Relaxed structures from a DFT study of interstitial B in HfZrO4 (P-1)

They can include metastable forms and reference structures, such as a clean host or a free molecule. Learned potentials proposed many of the starting structures, and made any amorphous part.

A periodic cell (BHf12O48Zr12, charge -1), relaxed in r2SCAN:
73
Lattice="-6.0065 5.1987 -5.2178 -6.0416 -5.2094 -5.2139 -3.3502 0.0228 10.493" pbc="T T T"
O -8.562 -0.845 -6.999
Zr -10.277 0.231 -6.725
Hf -7.424 -2.385 -6.35
Hf -7.314 2.775 -6.314
O -9.089 1.761 -6.026
O -10.935 -1.271 -5.322
O -6.326 -3.978 -5.112
O -11.4 1.294 -5.075
O -6.292 1.274 -5.086
O -8.196 -1.748 -4.423
O -8.105 3.449 -4.399
Hf -9.874 -2.813 -4.117
Hf -4.802 -2.847 -4.128
Hf -9.831 2.405 -4.11
Zr -12.058 -0.2 -3.662
Zr -6.961 -0.231 -3.733
O -8.669 0.895 -3.419
O -5.363 -1.36 -2.724
O -10.481 -1.347 -2.707
O -5.337 3.84 -2.714
O -5.877 -3.854 -2.498
O -5.755 1.345 -2.504
O -10.944 1.434 -2.438
O -7.687 -0.884 -1.853
O -2.423 -0.84 -1.775
O -7.644 4.306 -1.771
O -12.707 -0.771 -1.688
Zr -4.209 0.158 -1.522
Zr -9.396 0.265 -1.482
Zr -14.475 0.249 -1.424
Hf -6.498 -2.363 -1.113
Hf -6.444 2.811 -1.065
O -3.104 1.751 -0.884
O -8.153 -3.476 -0.795
O -8.132 1.694 -0.742
O -4.879 -1.278 -0.116
O -10.046 -1.21 -0.082
O -5.365 1.274 0.112
O -10.506 1.331 0.169
O -7.266 -1.624 0.652
O -12.324 -1.805 0.938
O -7.168 3.471 0.858
Hf -8.898 -2.732 1.125
Hf -8.898 2.361 1.178
Zr -6.033 -0.223 1.505
Zr -0.932 -0.24 1.532
Zr -11.163 -0.167 1.575
O -12.943 0.867 1.844
O -2.663 0.88 1.797
O -7.76 -4.272 1.857
O -7.694 0.898 1.893
O -9.632 -1.331 2.52
O -4.449 -1.287 2.538
O -9.414 3.822 2.606
O -10.039 -3.805 2.786
O -10.092 1.367 2.764
O -4.967 1.371 2.776
O -6.933 -1.239 3.117
Zr -8.322 0.112 3.849
Zr -3.369 0.244 3.751
Hf -5.6 -2.267 4.228
Hf -5.572 2.838 4.194
O -7.356 1.921 4.396
O -7.295 -3.433 4.546
O -9.313 -1.355 5.15
O -3.888 -1.301 5.181
O -9.114 3.932 5.205
O -4.36 1.395 5.378
B -6.853 -0.352 5.683
O -6.401 -1.724 6.257
Hf -8.062 2.425 6.32
Zr -4.914 -0.163 6.787
O -6.912 0.636 6.852

A periodic cell (BHf12O48Zr12, charge -1), relaxed in r2SCAN:
73
Lattice="-6.0065 5.1987 -5.2178 -6.0416 -5.2094 -5.2139 -3.3502 0.0228 10.493" pbc="T T T"
O -8.474 -0.897 -7.021
Zr -10.252 0.144 -6.748
Hf -7.309 2.76 -6.276
O -9.087 1.774 -6.104
O -10.907 -1.354 -5.338
O -6.255 1.25 -5.162
O -6.102 -3.867 -5.107
O -11.369 1.185 -5.091
O -8.115 -1.782 -4.5
O -8.009 3.252 -4.347
Hf -9.799 2.347 -4.149
Zr -12.022 -0.287 -3.689
Zr -6.939 -0.273 -3.748
O -8.71 0.745 -3.481
O -8.474 -3.985 -3.08
O -10.471 -1.457 -2.733
O -5.37 -1.417 -2.743
O -5.275 3.814 -2.718
O -5.958 1.361 -2.563
O -5.773 -3.892 -2.475
O -10.933 1.325 -2.466
O -12.748 -0.92 -1.755
O -7.648 -0.949 -1.809
O -7.676 4.288 -1.849
O -2.463 -0.671 -1.603
Zr -4.448 0.146 -1.526
Zr -9.354 0.178 -1.509
Zr -14.457 0.207 -1.439
Hf -6.511 -2.491 -1.083
Hf -6.472 2.822 -1.137
O -2.949 1.695 -0.976
O -8.204 1.716 -0.815
O -8.145 -3.597 -0.609
B -2.513 0.317 -0.414
O -5.009 -1.413 -0.12
O -10.015 -1.318 -0.097
O -10.48 1.249 0.15
O -5.476 1.288 0.078
O -7.254 -1.747 0.839
O -7.241 3.493 0.783
O -12.326 -1.781 0.851
Hf -3.77 2.264 1.037
Hf -8.929 2.375 1.107
Hf -8.91 -2.857 1.157
Zr -1.042 -0.132 1.412
Zr -5.994 -0.257 1.506
Zr -11.138 -0.253 1.551
O -12.849 0.826 1.829
O -7.727 0.881 1.813
O -7.723 -4.337 1.897
O -9.53 -1.365 2.542
O -4.398 -1.384 2.483
O -9.617 3.844 2.545
O -4.915 1.277 2.719
O -10.046 -3.859 2.77
O -10.035 1.346 2.756
O -6.704 -0.895 3.458
Zr -8.432 0.229 3.727
Zr -3.332 0.21 3.75
Hf -10.604 -2.369 4.173
Hf -5.536 -2.41 4.162
Hf -5.543 2.783 4.153
O -7.262 1.732 4.444
O -7.214 -3.477 4.469
O -4.001 -1.286 5.145
O -9.079 3.911 5.13
O -9.082 -1.245 5.154
O -4.487 1.264 5.375
O -6.267 -1.758 6.138
Hf -7.986 -2.839 6.394
Hf -8.058 2.409 6.355
Zr -5.156 -0.174 6.781
O -6.937 0.835 7.042

A periodic cell (BHf24O96Zr24, charge +3), relaxed in r2SCAN:
145
Lattice="4.2063 -10.4216 -5.2528 -4.2767 -10.3946 5.2606 -6.9153 -0.0147 -10.4522" pbc="T T T"
Zr -3.624 -10.677 -14.172
O -2.433 -9.086 -13.008
O -4.3 -6.09 -12.251
O -4.312 -11.288 -12.246
Zr -0.917 -10.216 -11.952
Hf -3.158 -12.811 -11.547
Hf -3.143 -7.608 -11.544
O -4.89 -13.855 -11.281
O -4.854 -8.682 -11.273
O -6.708 -11.714 -10.557
O -1.566 -11.688 -10.581
O -6.698 -6.499 -10.555
O -6.684 -1.291 -10.562
O -6.73 -16.912 -10.534
O -2.059 -9.155 -10.361
O -3.882 -6.969 -9.653
O -3.879 -12.196 -9.628
Hf -5.812 -18.412 -9.385
Hf -5.614 -13.243 -9.376
Hf -5.601 -8.031 -9.378
Hf -0.503 -8.033 -9.364
Hf -5.643 -2.85 -9.364
Zr -2.694 -10.654 -8.951
Zr -7.892 -15.831 -8.912
Zr -2.662 -15.758 -8.881
Zr -7.845 -10.645 -8.923
Zr -7.838 -5.423 -8.922
Zr -2.708 -5.433 -8.939
O -4.479 -14.851 -8.723
O -4.445 -9.574 -8.669
O 0.672 -9.549 -8.681
O -4.444 -4.348 -8.658
O -6.257 -11.784 -7.95
O -1.125 -11.787 -7.954
O -6.259 -6.573 -7.956
O -1.132 -6.574 -7.954
O -6.198 -1.349 -7.952
O -6.287 -16.982 -7.943
O -6.752 -14.266 -7.725
O -1.633 -14.27 -7.731
O -6.73 -9.063 -7.687
O -1.644 -9.065 -7.728
O -6.742 -3.846 -7.713
O -3.413 -16.419 -6.965
O -8.549 -11.268 -6.976
O -3.423 -11.287 -7.02
O 1.696 -11.283 -7.043
O -3.446 -6.108 -7.018
O -8.526 -6.04 -6.912
Zr -5.126 -10.248 -6.792
Zr -0.041 -10.198 -6.756
Zr -5.192 -15.405 -6.73
Zr -5.15 -4.978 -6.74
Hf -7.388 -7.598 -6.397
Hf -7.413 -12.837 -6.33
Hf -2.248 -12.806 -6.3
Hf -2.253 -7.598 -6.326
Hf -2.316 -17.93 -6.219
O 1.134 -8.667 -6.052
O -4.024 -19.071 -6.009
O -9.136 -13.874 -6.018
O -3.988 -13.863 -6.043
O -4.077 -8.663 -5.996
O -9.151 -8.589 -6.007
O -3.936 -3.487 -6.014
O -5.847 -16.89 -5.323
O -0.705 -16.879 -5.292
O -5.823 -11.692 -5.329
O -0.702 -11.678 -5.328
O -5.883 -6.486 -5.316
O -0.696 -6.492 -5.347
O -6.305 -14.334 -5.101
O -1.177 -14.323 -5.112
O -1.205 -9.131 -5.105
O -6.256 -3.914 -5.09
O -1.133 -3.931 -5.106
O -6.571 -9.071 -4.944
O -3.05 -17.345 -4.365
O -8.166 -12.214 -4.402
O 2.118 -12.165 -4.424
O -3.023 -12.128 -4.401
O 2.142 -6.97 -4.431
O -2.991 -6.943 -4.407
O -2.977 -1.735 -4.419
Hf -4.691 -13.275 -4.138
Hf 0.392 -13.22 -4.139
Hf 0.404 -8.023 -4.142
Hf -4.676 -7.925 -4.136
O -7.949 -7.246 -4.104
Hf -4.677 -2.813 -4.122
Zr -1.811 -15.82 -3.675
Zr -6.916 -10.904 -3.682
Zr -1.829 -10.616 -3.704
B -7.388 -8.524 -3.741
Zr -1.78 -5.41 -3.684
O -8.526 -9.428 -3.466
O -3.559 -14.75 -3.414
O 1.55 -14.755 -3.434
O 1.573 -9.542 -3.437
O -3.521 -4.324 -3.404
O -3.722 -9.535 -3.349
O -0.246 -16.969 -2.695
O -5.336 -11.778 -2.677
O -0.267 -11.755 -2.73
O -6.348 -8.763 -2.71
O -0.211 -6.564 -2.727
O -5.29 -6.516 -2.672
O -0.773 -19.454 -2.521
O -5.873 -14.256 -2.476
O -0.743 -14.251 -2.491
O -0.747 -9.052 -2.496
O -0.705 -3.842 -2.496
O -2.556 -16.47 -1.764
O -7.679 -11.321 -1.784
O -2.498 -6.068 -1.757
O -2.512 -11.25 -1.733
Zr -4.292 -15.389 -1.485
Zr 0.839 -15.38 -1.513
Zr 0.853 -10.187 -1.516
Zr -4.218 -4.978 -1.475
Zr 0.872 -4.994 -1.515
Zr -4.18 -10.233 -1.429
Hf -1.425 -18.001 -1.091
Hf -1.358 -12.82 -1.058
Hf -1.339 -7.592 -1.064
Hf -1.34 -2.376 -1.088
Hf -6.489 -12.833 -1.015
O -3.102 -13.853 -0.789
O -3.066 -8.658 -0.771
O -3.062 -3.435 -0.787
O -4.927 -11.689 -0.065
O -0.337 -19.548 0.116
O -0.284 -14.339 0.115
O -5.411 -9.118 0.055
O -0.257 -9.135 0.128
O -0.265 -3.933 0.121
O -2.11 -12.152 0.843
O -2.094 -6.952 0.865
Hf -3.838 -13.206 1.128
Hf -3.822 -7.998 1.119
Zr -6.07 -10.603 1.553
O -2.687 -14.736 1.817
O -2.662 -9.533 1.815
O -4.478 -11.739 2.536
Zr -3.374 -10.174 3.723

A periodic cell (BHf24O96Zr24, charge +1), relaxed in r2SCAN:
145
Lattice="4.2063 -10.4216 -5.2528 -4.2767 -10.3946 5.2606 -6.9153 -0.0147 -10.4522" pbc="T T T"
Zr -3.631 -10.674 -14.176
O -2.521 -9.062 -12.987
O -4.284 -6.08 -12.276
O -4.282 -11.225 -12.223
Zr -0.926 -10.196 -11.993
Hf -3.165 -12.799 -11.564
Hf -3.158 -7.609 -11.555
O -4.958 -13.705 -11.391
O -4.875 -8.656 -11.279
O -6.734 -11.698 -10.566
O -1.588 -11.695 -10.579
O -6.696 -6.494 -10.564
O -6.674 -1.302 -10.571
O -2.056 -9.141 -10.364
B -4.865 -15.76 -9.755
O -4.131 -16.989 -9.705
O -3.887 -6.958 -9.659
O -3.903 -12.216 -9.622
Hf -5.693 -13.205 -9.459
Hf -5.757 -18.498 -9.365
Hf -5.613 -8.024 -9.377
Hf -0.476 -8.049 -9.375
Hf -5.589 -2.822 -9.374
Zr -7.876 -15.844 -8.957
Zr -2.722 -10.653 -8.95
Zr -7.868 -10.642 -8.938
Zr -7.845 -5.425 -8.928
Zr -2.703 -5.44 -8.937
Zr -2.437 -15.84 -8.848
O -4.381 -14.858 -8.792
O -4.459 -9.561 -8.68
O 0.691 -9.553 -8.669
O -4.426 -4.335 -8.652
O -6.253 -16.974 -7.966
O -6.28 -11.777 -7.98
O -1.138 -11.796 -7.965
O -1.131 -6.582 -7.974
O -6.219 -1.356 -7.958
O -6.228 -6.57 -7.938
O -6.659 -14.279 -7.746
O -1.609 -14.287 -7.707
O -1.625 -9.078 -7.741
O -6.754 -9.046 -7.723
O -6.731 -3.849 -7.706
O -3.409 -16.519 -7.065
O -8.561 -11.289 -7.006
O -3.435 -11.29 -7.023
O 1.697 -11.307 -7.039
O -8.539 -6.117 -7.031
O -3.431 -6.094 -7.02
Zr -5.166 -10.206 -6.755
Zr -0.044 -10.215 -6.754
Zr -5.177 -15.443 -6.689
Zr -5.145 -4.978 -6.746
Hf -7.36 -7.612 -6.351
Hf -2.272 -18.034 -6.277
Hf -7.386 -12.809 -6.317
Hf -2.264 -12.8 -6.304
Hf -2.249 -7.61 -6.325
O -3.986 -13.902 -6.078
O -3.997 -19.095 -6.005
O -9.094 -13.884 -6.013
O -3.982 -8.685 -6.039
O 1.125 -8.699 -6.042
O -3.95 -3.459 -6.041
O -9.073 -8.659 -5.945
O -0.695 -6.492 -5.356
O -5.84 -16.894 -5.332
O -0.708 -16.893 -5.327
O -5.829 -11.693 -5.348
O -0.696 -11.702 -5.34
O -5.85 -6.518 -5.28
O -6.304 -14.347 -5.106
O -1.163 -14.335 -5.111
O -6.312 -9.119 -5.098
O -1.187 -9.144 -5.121
O -6.248 -3.94 -5.088
O -1.161 -3.93 -5.122
O -3.043 -17.354 -4.414
O -3.025 -12.165 -4.431
O 2.125 -12.174 -4.415
O -8.15 -12.135 -4.414
O -3.003 -6.958 -4.421
O 2.083 -6.949 -4.436
O -2.976 -1.736 -4.428
Hf 0.401 -13.252 -4.106
Hf -4.745 -13.227 -4.134
Hf -4.685 -8.072 -4.134
Hf 0.391 -8.029 -4.146
Hf -4.672 -2.79 -4.144
Zr -1.83 -15.826 -3.694
Zr -6.962 -10.627 -3.693
Zr -1.811 -10.648 -3.712
Zr -1.806 -5.431 -3.718
O 1.56 -14.763 -3.434
O -3.591 -14.743 -3.441
O -3.553 -9.565 -3.432
O 1.564 -9.547 -3.446
O -8.654 -9.439 -3.383
O -3.557 -4.348 -3.424
O -0.278 -16.983 -2.725
O -5.381 -11.767 -2.725
O -0.231 -11.764 -2.725
O -5.248 -6.603 -2.67
O -0.223 -6.562 -2.734
O -0.76 -19.478 -2.488
O -5.889 -14.252 -2.485
O -0.773 -14.256 -2.505
O -5.855 -9.056 -2.475
O -0.737 -9.057 -2.501
O -0.709 -3.846 -2.504
O -2.595 -16.487 -1.795
O -7.69 -11.274 -1.781
O -2.554 -11.28 -1.803
O -2.497 -6.066 -1.776
Zr -4.309 -15.385 -1.507
Zr -4.267 -10.187 -1.496
Zr 0.855 -10.18 -1.528
Zr 0.88 -4.982 -1.531
Zr 0.856 -15.423 -1.424
Zr -4.188 -4.974 -1.444
Hf -1.456 -18.014 -1.113
Hf -6.505 -12.784 -1.074
Hf -1.4 -12.812 -1.108
Hf -1.35 -7.598 -1.078
Hf -1.323 -2.384 -1.081
O -3.139 -13.852 -0.811
O -3.079 -8.664 -0.793
O -3.036 -3.457 -0.773
O 0.046 -17.005 -0.129
O -4.947 -11.674 -0.094
O -0.319 -19.58 0.122
O -0.421 -14.283 0.101
O -0.264 -9.129 0.113
O -0.232 -3.921 0.112
O -5.395 -9.118 0.151
O -2.156 -12.116 0.804
O -2.105 -6.94 0.812
Hf -3.855 -13.213 1.102
Hf -3.828 -7.997 1.12
Zr -6.055 -10.616 1.561
O -2.676 -14.716 1.813
O -2.649 -9.496 1.844
O -4.469 -11.748 2.528
Zr -3.371 -10.177 3.737

A periodic cell (BHf24O96Zr24, charge -1), relaxed in r2SCAN:
145
Lattice="4.2063 -10.4216 -5.2528 -4.2767 -10.3946 5.2606 -6.9153 -0.0147 -10.4522" pbc="T T T"
Zr -3.602 -10.632 -14.198
O -2.427 -8.84 -12.991
O -4.146 -6.114 -12.311
O -4.274 -11.19 -12.236
Zr -0.913 -10.194 -12.009
Hf -3.167 -12.775 -11.546
Hf -3.212 -7.669 -11.454
O -4.955 -13.703 -11.341
O -4.895 -8.689 -11.223
O -6.807 -17.001 -10.594
O -6.759 -11.661 -10.575
O -1.574 -11.7 -10.586
O -6.67 -6.503 -10.573
O -6.671 -1.32 -10.57
O -2.047 -9.163 -10.35
O -3.919 -12.148 -9.655
O -3.902 -6.974 -9.598
Hf -5.512 -18.428 -9.425
Hf -5.724 -13.241 -9.423
Hf -0.457 -8.04 -9.391
Hf -5.598 -2.828 -9.359
B -5.143 -15.605 -9.326
Hf -5.643 -8.044 -9.326
Zr -2.776 -15.887 -8.996
Zr -7.751 -15.768 -8.99
Zr -2.713 -10.67 -8.946
Zr -7.871 -10.642 -8.93
Zr -7.823 -5.433 -8.91
Zr -2.702 -5.439 -8.919
O -4.434 -9.553 -8.656
O 0.695 -9.55 -8.686
O -4.423 -4.345 -8.653
O -4.394 -14.582 -8.515
O -5.829 -16.616 -8.298
O -6.292 -11.765 -7.951
O -1.115 -11.781 -7.967
O -6.215 -6.569 -7.951
O -1.111 -6.577 -7.991
O -6.24 -1.332 -7.951
O -1.613 -14.264 -7.726
O -6.734 -9.074 -7.718
O -1.603 -9.065 -7.734
O -6.722 -3.829 -7.712
O -6.758 -14.244 -7.649
O -3.424 -16.446 -7.002
O -8.581 -11.291 -6.988
O -3.408 -11.313 -7.013
O 1.703 -11.311 -7.037
O -8.474 -6.119 -6.96
O -3.393 -6.065 -7.003
Zr -0.032 -10.206 -6.753
Zr -5.136 -10.237 -6.747
Zr -5.148 -4.977 -6.733
Zr -5.15 -15.343 -6.606
Hf -2.278 -17.986 -6.333
Hf -7.395 -12.79 -6.288
Hf -2.222 -12.814 -6.302
Hf -7.305 -7.653 -6.294
Hf -2.249 -7.61 -6.316
O -4.004 -19.068 -6.049
O -9.094 -13.9 -5.986
O -3.948 -13.866 -5.965
O -3.954 -8.678 -6.049
O 1.161 -8.699 -6.042
O -9.089 -8.648 -6.048
O -3.952 -3.467 -6.021
O -5.87 -16.913 -5.371
O -5.755 -6.484 -5.363
O -0.678 -6.49 -5.351
O -0.706 -16.892 -5.335
O -5.808 -11.738 -5.322
O -0.679 -11.696 -5.343
O -1.154 -14.339 -5.107
O -6.21 -9.234 -5.141
O -1.154 -9.13 -5.118
O -6.296 -3.924 -5.112
O -1.145 -3.933 -5.096
O -6.282 -14.341 -5.039
O 2.127 -6.92 -4.453
O -3.034 -17.346 -4.422
O -8.131 -12.181 -4.374
O -2.998 -12.141 -4.395
O 2.138 -12.15 -4.411
O -2.995 -6.96 -4.41
O -2.987 -1.753 -4.403
O -7.783 -7.381 -4.265
Hf 0.444 -8 -4.156
Hf 0.426 -13.271 -4.1
Hf -4.715 -13.213 -4.081
Hf -4.733 -8.024 -4.132
Hf -4.714 -2.834 -4.124
Zr -1.8 -15.832 -3.676
Zr -6.945 -10.646 -3.687
Zr -1.818 -10.612 -3.713
Zr -1.802 -5.44 -3.703
O -3.561 -14.742 -3.41
O 1.61 -14.749 -3.38
O -8.75 -9.666 -3.449
O -3.556 -9.519 -3.426
O 1.595 -9.517 -3.434
O -3.521 -4.329 -3.418
O -0.247 -16.986 -2.719
O -5.369 -11.762 -2.693
O -0.227 -11.754 -2.738
O -5.324 -6.59 -2.697
O -0.197 -6.557 -2.73
O -0.772 -19.48 -2.498
O -0.729 -14.263 -2.503
O -5.873 -9.068 -2.485
O -0.716 -9.041 -2.494
O -0.674 -3.866 -2.48
O -5.873 -14.253 -2.45
O -2.577 -16.497 -1.795
O -2.554 -11.239 -1.801
O -2.514 -6.077 -1.786
O -7.668 -11.266 -1.741
Zr -4.291 -15.386 -1.495
Zr -4.275 -10.163 -1.495
Zr 0.837 -10.194 -1.524
Zr -4.262 -4.988 -1.509
Zr 0.94 -4.999 -1.547
Zr 0.961 -15.425 -1.326
Hf -1.411 -18.006 -1.091
Hf -1.398 -12.791 -1.132
Hf -1.347 -7.582 -1.076
Hf -1.331 -2.407 -1.076
Hf -6.507 -12.79 -1.035
O -3.15 -13.828 -0.822
O -3.075 -8.647 -0.789
O -3.038 -3.487 -0.758
O -4.95 -11.668 -0.082
O -0.27 -19.572 0.11
O -0.511 -14.198 0.073
O -5.399 -9.109 0.138
O -0.286 -9.117 0.129
O -0.225 -3.94 0.116
O -2.168 -12.098 0.8
O -2.092 -6.935 0.828
Hf -3.834 -13.222 1.114
Hf -3.83 -8 1.117
Zr -6.058 -10.626 1.55
O -2.644 -14.707 1.826
O -2.668 -9.513 1.826
O -4.478 -11.763 2.532
Zr -3.398 -10.18 3.736

A periodic cell (BHf24O96Zr24, atomic moments summing to 0.7 μB), relaxed in r2SCAN:
145
Lattice="4.2063 -10.4216 -5.2528 -4.2767 -10.3946 5.2606 -6.9153 -0.0147 -10.4522" pbc="T T T"
Zr -3.6 -10.668 -14.181
O -2.526 -9.072 -12.971
O -4.322 -11.308 -12.266
O -4.289 -6.078 -12.237
Zr -0.913 -10.202 -11.983
Hf -3.158 -12.818 -11.546
Hf -3.136 -7.619 -11.546
O -4.861 -8.686 -11.266
O -4.877 -13.897 -11.247
O -6.716 -16.917 -10.57
O -6.723 -11.694 -10.557
O -1.603 -11.705 -10.575
O -6.695 -6.51 -10.562
O -6.749 -1.34 -10.563
O -2.051 -9.146 -10.35
O -3.948 -17.35 -9.714
O -3.928 -12.154 -9.647
O -3.87 -6.992 -9.641
Hf -5.597 -8.038 -9.368
Hf -0.479 -8.034 -9.382
Hf -5.586 -2.84 -9.359
Hf -5.661 -18.416 -9.328
Hf -5.64 -13.225 -9.342
Zr -7.857 -10.597 -8.966
Zr -7.865 -15.835 -8.911
Zr -2.737 -15.846 -8.948
Zr -2.715 -10.647 -8.933
Zr -7.826 -5.448 -8.931
Zr -2.693 -5.448 -8.944
O -4.464 -14.742 -8.651
O -4.45 -9.56 -8.653
O 0.67 -9.563 -8.681
O -4.48 -4.437 -8.706
O -1.124 -11.784 -7.962
O -1.1 -6.573 -7.967
O -6.213 -1.36 -7.962
O -6.274 -16.986 -7.944
O -6.337 -11.755 -7.92
O -6.226 -6.568 -7.943
O -6.752 -14.255 -7.684
O -1.64 -14.272 -7.733
O -1.61 -9.067 -7.731
O -6.742 -9.046 -7.731
O -6.734 -3.852 -7.713
O -3.462 -16.525 -7.046
O -3.437 -11.305 -7.019
O 1.71 -11.291 -7.038
O -8.562 -6.142 -7.023
O -3.396 -6.078 -7.019
O -8.594 -11.161 -6.918
Zr -5.163 -15.394 -6.725
Zr -5.169 -10.192 -6.716
Zr -0.026 -10.199 -6.748
Zr -5.123 -4.971 -6.746
Hf -2.282 -18.024 -6.325
Hf -2.264 -12.809 -6.308
Hf -2.232 -7.602 -6.32
Hf -7.273 -7.546 -6.312
Hf -7.344 -12.82 -6.212
O -3.958 -3.453 -6.055
O -3.997 -19.086 -5.997
O -3.963 -13.903 -6.012
O -9.137 -13.809 -6.048
O -8.867 -8.906 -6.027
O -3.923 -8.679 -6.036
O 1.17 -8.675 -6.044
B -8.308 -10.264 -5.802
O -0.718 -16.907 -5.356
O -5.845 -16.897 -5.324
O -5.718 -11.732 -5.316
O -0.685 -11.7 -5.344
O -0.65 -6.487 -5.346
O -5.78 -6.441 -5.326
O -1.175 -14.351 -5.111
O -6.293 -14.349 -5.101
O -1.14 -9.138 -5.112
O -6.17 -9.031 -5.09
O -6.281 -3.915 -5.097
O -1.14 -3.928 -5.127
O -3.033 -17.355 -4.411
O -2.986 -12.169 -4.396
O 2.094 -12.168 -4.425
O 2.152 -6.952 -4.426
O -2.965 -6.937 -4.424
O -2.999 -1.742 -4.441
O -8.039 -12.391 -4.246
Hf -4.729 -13.206 -4.1
Hf 0.387 -13.239 -4.133
Hf -4.67 -8.017 -4.101
Hf 0.42 -8.022 -4.146
Hf -4.71 -2.818 -4.135
Zr -7.025 -10.598 -3.79
Zr -1.845 -15.839 -3.706
Zr -1.808 -10.639 -3.7
Zr -1.793 -5.419 -3.714
O -3.562 -14.74 -3.404
O 1.575 -14.747 -3.43
O -3.521 -9.536 -3.417
O 1.592 -9.541 -3.447
O -3.532 -4.322 -3.43
O -8.676 -9.425 -3.325
O -0.248 -16.961 -2.734
O -5.344 -11.768 -2.699
O -0.229 -11.77 -2.722
O -0.212 -6.558 -2.728
O -5.352 -6.545 -2.719
O -0.86 -19.42 -2.53
O -5.885 -14.26 -2.482
O -0.733 -14.255 -2.48
O -5.836 -9.034 -2.485
O -0.709 -9.05 -2.498
O -0.704 -3.857 -2.501
O -2.556 -16.472 -1.774
O -7.689 -11.261 -1.774
O -2.525 -11.278 -1.766
O -2.53 -6.079 -1.799
Zr -4.297 -15.379 -1.498
Zr 0.855 -15.394 -1.517
Zr -4.29 -10.195 -1.518
Zr 0.868 -10.19 -1.532
Zr -4.269 -4.99 -1.513
Zr 0.883 -4.98 -1.516
Hf -1.403 -17.976 -1.084
Hf -6.515 -12.761 -1.102
Hf -1.371 -12.795 -1.071
Hf -1.364 -7.586 -1.091
Hf -1.375 -2.425 -1.076
O -3.088 -13.862 -0.78
O -3.078 -8.665 -0.797
O -3.076 -3.48 -0.783
O -4.942 -11.686 -0.093
O -0.267 -19.517 0.106
O -0.282 -14.333 0.14
O -5.404 -9.131 0.122
O -0.27 -9.129 0.111
O -0.25 -3.952 0.109
O -2.114 -6.933 0.802
O -2.121 -12.139 0.869
Hf -3.853 -13.225 1.103
Hf -3.84 -8.007 1.089
Zr -6.1 -10.623 1.515
O -2.682 -14.741 1.814
O -2.701 -9.521 1.826
O -4.517 -11.773 2.507
Zr -3.6 -10.222 3.685
